Relaxed structures: Im-3m Mo(110) on P63/mcm Hf5Si3(10-10)

6 cells of Mo(110) on 1 of Hf5Si3(10-10), with [1-1-1] along [0001]; the film is strained by +1.7% and +0.0% in the plane and −0.6% along its normal. The learned potential PET-MAD placed the film on the substrate, for up to three pairs of terminations. DFT then relaxed up to 6 Å on each side of the interface, with the rest of the substrate held and the rest of the film rigid, and the same atoms of each slab alone.

The interface (Hf20Mo36Si12), relaxed in r2SCAN+rVV10:
68
Lattice="5.4561 0 0 0 7.8458 0 0 0 38.4" pbc="T T F"
Si 1.361 2.375 6.765
Si 4.09 5.475 6.764
Hf 2.727 0.007 7.135
Hf 5.454 0.001 7.135
Hf 4.091 2.916 7.606
Hf 1.362 4.935 7.599
Si 4.092 0.881 9.386
Hf 1.364 1.959 9.432
Hf 4.09 5.891 9.43
Si 1.364 6.966 9.384
Hf 4.093 2.935 11.117
Hf 1.364 4.912 11.118
Hf 0 0 11.665
Hf 2.728 0 11.665
Si 1.364 2.391 12.053
Si 4.092 5.455 12.053
Si 4.092 1.532 13.541
Si 1.364 6.314 13.541
Hf 2.728 3.923 13.935
Hf 0 3.923 13.963
Hf 1.364 0.983 14.472
Hf 4.091 6.862 14.472
Hf 4.116 1.919 16.195
Si 1.395 3.043 16.191
Si 4.062 4.801 16.191
Hf 1.34 5.925 16.195
Hf 1.484 1.069 18.057
Hf 3.972 6.774 18.058
Hf 0 3.921 18.401
Hf 2.728 3.921 18.458
Si 4.282 1.458 18.812
Si 1.175 6.384 18.812
Mo 2.728 7.844 20.635
Mo 0.874 2.565 20.735
Mo 4.583 5.277 20.735
Mo 0 7.844 20.689
Mo 3.603 2.644 20.853
Mo 1.853 5.197 20.853
Mo 1.804 1.289 22.923
Mo 0.925 6.542 22.95
Mo 3.653 6.552 22.923
Mo 4.532 1.3 22.95
Mo 0 3.921 22.963
Mo 2.728 3.92 22.979
Mo 0.912 2.61 25.148
Mo 4.544 5.231 25.147
Mo 0 7.843 25.149
Mo 2.728 7.843 25.147
Mo 3.634 2.606 25.157
Mo 1.822 5.233 25.157
Mo 1.819 1.305 27.36
Mo 4.547 1.305 27.36
Mo 0 3.92 27.36
Mo 2.728 3.92 27.36
Mo 0.909 6.535 27.36
Mo 3.637 6.535 27.36
Mo 0.913 2.611 29.572
Mo 3.641 2.611 29.572
Mo 1.823 5.226 29.572
Mo 4.551 5.226 29.572
Mo 0.004 7.841 29.572
Mo 2.732 7.841 29.572
Mo 1.821 1.304 31.67
Mo 4.549 1.304 31.67
Mo 0.002 3.92 31.67
Mo 2.73 3.92 31.67
Mo 0.912 6.535 31.67
Mo 3.64 6.535 31.67

The strained slab of Im-3m Mo(110) alone (Mo36), relaxed in r2SCAN+rVV10:
36
Lattice="5.4561 0 0 0 7.8458 0 0 0 24" pbc="T T F"
Mo 0.907 2.612 6.567
Mo 3.635 2.612 6.567
Mo 1.816 5.227 6.567
Mo 4.544 5.227 6.567
Mo 2.726 7.843 6.567
Mo 5.454 7.843 6.567
Mo 1.816 1.305 8.661
Mo 4.544 1.304 8.661
Mo 2.725 3.92 8.661
Mo 5.453 3.92 8.661
Mo 0.906 6.535 8.661
Mo 3.634 6.535 8.661
Mo 0.906 2.613 10.886
Mo 3.634 2.613 10.886
Mo 1.816 5.228 10.886
Mo 4.544 5.228 10.886
Mo 2.725 7.843 10.886
Mo 5.453 7.843 10.886
Mo 1.815 1.306 13.097
Mo 4.543 1.306 13.097
Mo 2.724 3.921 13.097
Mo 5.452 3.921 13.097
Mo 0.905 6.536 13.097
Mo 3.633 6.536 13.097
Mo 0.909 2.612 15.31
Mo 3.637 2.612 15.31
Mo 1.819 5.227 15.31
Mo 4.547 5.227 15.31
Mo 0 7.842 15.31
Mo 2.728 7.842 15.31
Mo 1.817 1.305 17.408
Mo 4.545 1.305 17.408
Mo 2.726 3.921 17.408
Mo 5.454 3.921 17.408
Mo 0.908 6.536 17.408
Mo 3.636 6.536 17.408

The interface (Hf20Mo36Si12), relaxed in r2SCAN+rVV10:
68
Lattice="5.4561 0 0 0 7.8458 0 0 0 38.4" pbc="T T F"
Si 4.098 0.87 6.825
Si 1.359 6.978 6.822
Hf 1.365 1.866 6.905
Hf 4.088 5.982 6.902
Hf 4.093 2.942 8.476
Hf 1.364 4.902 8.475
Hf 0 0.001 9.087
Hf 2.728 0.001 9.083
Si 1.368 2.39 9.473
Si 4.094 5.456 9.471
Si 4.092 1.54 10.945
Si 1.366 6.304 10.943
Hf 0 3.922 11.34
Hf 2.728 3.924 11.339
Hf 1.364 0.991 11.884
Hf 4.092 6.855 11.884
Hf 4.092 1.981 13.6
Si 1.364 3.064 13.6
Si 4.092 4.782 13.6
Hf 1.364 5.865 13.6
Hf 1.363 0.997 15.307
Hf 4.092 6.849 15.306
Hf 0 3.923 15.898
Hf 2.728 3.923 15.881
Si 4.1 1.5 16.211
Si 1.356 6.346 16.211
Si 1.372 2.375 17.849
Si 4.083 5.472 17.846
Hf 0 0 18.21
Hf 2.728 0 18.157
Hf 4.066 2.856 18.538
Hf 1.389 4.99 18.538
Mo 1.783 1.377 20.519
Mo 3.674 6.465 20.518
Mo 4.508 1.255 20.716
Mo 0.949 6.587 20.717
Mo 0 3.92 20.837
Mo 2.728 3.921 20.775
Mo 0 7.844 22.821
Mo 0.904 2.59 22.884
Mo 3.609 2.588 22.877
Mo 1.848 5.253 22.877
Mo 4.553 5.251 22.884
Mo 2.728 7.844 22.856
Mo 1.812 1.298 25.065
Mo 4.542 1.297 25.082
Mo 0 3.919 25.067
Mo 2.728 3.92 25.076
Mo 0.915 6.542 25.082
Mo 3.644 6.54 25.064
Mo 0.909 2.612 27.28
Mo 3.637 2.612 27.28
Mo 1.819 5.228 27.28
Mo 4.547 5.228 27.28
Mo 0 7.843 27.28
Mo 2.728 7.843 27.28
Mo 1.823 1.303 29.493
Mo 4.551 1.303 29.493
Mo 0.004 3.918 29.493
Mo 2.732 3.918 29.493
Mo 0.913 6.534 29.493
Mo 3.642 6.534 29.493
Mo 0.912 2.612 31.591
Mo 3.64 2.612 31.591
Mo 1.821 5.227 31.591
Mo 4.549 5.227 31.591
Mo 0.002 7.842 31.591
Mo 2.731 7.842 31.591

The interface (Hf20Mo36Si12), relaxed in r2SCAN+rVV10:
68
Lattice="5.4561 0 0 0 7.8458 0 0 0 38.4" pbc="T T F"
Hf 4.095 2.814 6.822
Hf 1.36 5.035 6.821
Hf 0.001 0.001 7.268
Hf 2.728 7.845 7.264
Si 1.369 2.407 7.465
Si 4.093 5.44 7.46
Si 4.09 1.504 9.162
Si 1.364 6.341 9.161
Hf 2.727 3.925 9.451
Hf 5.455 3.923 9.453
Hf 1.363 1.008 10.043
Hf 4.089 6.837 10.042
Hf 4.092 1.981 11.758
Si 1.364 3.064 11.758
Si 4.092 4.782 11.758
Hf 1.364 5.865 11.758
Hf 1.364 0.991 13.473
Hf 4.092 6.855 13.473
Hf 0 3.923 14.006
Hf 2.728 3.923 14.001
Si 4.094 1.534 14.424
Si 1.362 6.312 14.424
Si 1.374 2.401 15.871
Si 4.082 5.444 15.871
Hf 0 0 16.331
Hf 2.728 0 16.321
Hf 4.112 2.939 16.841
Hf 1.344 4.905 16.84
Hf 1.464 1.847 18.475
Hf 3.993 5.997 18.475
Si 4.15 0.952 18.607
Si 1.306 6.892 18.606
Mo 3.622 2.612 20.599
Mo 1.828 5.224 20.595
Mo 2.726 7.842 20.636
Mo 5.454 7.841 20.663
Mo 0.865 2.707 20.876
Mo 4.585 5.129 20.875
Mo 1.833 1.298 22.877
Mo 4.525 1.301 22.881
Mo 2.725 3.918 22.915
Mo 5.454 3.918 22.906
Mo 0.926 6.535 22.88
Mo 3.618 6.538 22.875
Mo 0.91 2.602 25.109
Mo 3.637 2.611 25.093
Mo 1.815 5.224 25.093
Mo 4.541 5.233 25.108
Mo 2.725 7.841 25.097
Mo 5.454 7.84 25.083
Mo 1.816 1.302 27.304
Mo 4.544 1.302 27.304
Mo 2.725 3.917 27.304
Mo 5.454 3.917 27.304
Mo 0.907 6.533 27.304
Mo 3.635 6.533 27.304
Mo 0.911 2.608 29.517
Mo 3.639 2.608 29.517
Mo 1.82 5.224 29.517
Mo 4.548 5.224 29.517
Mo 0.001 7.839 29.517
Mo 2.729 7.839 29.517
Mo 1.819 1.302 31.615
Mo 4.547 1.302 31.615
Mo 0 3.917 31.615
Mo 2.728 3.917 31.615
Mo 0.909 6.532 31.615
Mo 3.637 6.532 31.615
